Relaxed crystal structures

RbTlBi2Se4 (R-3m), relaxed in r2SCAN+rVV10:
{"group": "R-3m", "cell": {"a": 4.271, "c": 46.542}, "sites": [["Rb", "3a", 0, 0, 0], ["Tl", "3b", 0, 0, 0.5], ["Bi", "6c", 0, 0, 0.2477], ["Se", "6c", 0, 0, 0.3838], ["Se", "6c", 0, 0, 0.1211]]}

Rb3TlBi4Se8 (R-3m), relaxed in r2SCAN+rVV10:
{"group": "R-3m", "cell": {"a": 8.544, "c": 23.682}, "sites": [["Tl", "3a", 0, 0, 0], ["Rb", "9e", 0.5, 0, 0], ["Bi", "3b", 0, 0, 0.5], ["Bi", "9d", 0.5, 0, 0.5], ["Se", "6c", 0, 0, 0.2354], ["Se", "18h", 0.501, 0.499, 0.2362]]}

Rb5YBi4Te2Se8 (R-3m), relaxed in r2SCAN+rVV10:
{"group": "R-3m", "cell": {"a": 4.332, "c": 120.825}, "sites": [["Y", "3a", 0, 0, 0], ["Rb", "3b", 0, 0, 0.5], ["Rb", "6c", 0, 0, 0.2974], ["Rb", "6c", 0, 0, 0.1013], ["Bi", "6c", 0, 0, 0.4019], ["Bi", "6c", 0, 0, 0.1994], ["Te", "6c", 0, 0, 0.348], ["Se", "6c", 0, 0, 0.0552], ["Se", "6c", 0, 0, 0.2513], ["Se", "6c", 0, 0, 0.4539], ["Se", "6c", 0, 0, 0.1474]]}

K3Bi3Se4S2 (P-3m1), relaxed in r2SCAN:
{"group": "P-3m1", "cell": {"a": 4.23, "c": 22.776}, "sites": [["Bi", "1a", 0, 0, 0], ["S", "2d", "1/3", "2/3", 0.0671], ["K", "2d", "2/3", "1/3", 0.159], ["Se", "2c", 0, 0, 0.256], ["Bi", "2d", "1/3", "2/3", 0.3295], ["Se", "2d", "2/3", "1/3", 0.403], ["K", "1b", 0, 0, 0.5]]}

BaBi2Se4 (R-3m), relaxed in r2SCAN+rVV10:
{"group": "R-3m", "cell": {"a": 4.29, "c": 40.713}, "sites": [["Ba", "3a", 0, 0, 0], ["Bi", "6c", 0, 0, 0.4303], ["Se", "6c", 0, 0, 0.1332], ["Se", "6c", 0, 0, 0.2832]]}

Na3Bi3Se4S2 (P-3m1), relaxed in r2SCAN+rVV10:
{"group": "P-3m1", "cell": {"a": 4.126, "c": 20.606}, "sites": [["Bi", "1a", 0, 0, 0], ["S", "2d", "1/3", "2/3", 0.0764], ["Na", "2d", "2/3", "1/3", 0.1584], ["Se", "2c", 0, 0, 0.2457], ["Bi", "2d", "1/3", "2/3", 0.3292], ["Se", "2d", "2/3", "1/3", 0.4127], ["Na", "1b", 0, 0, 0.5]]}
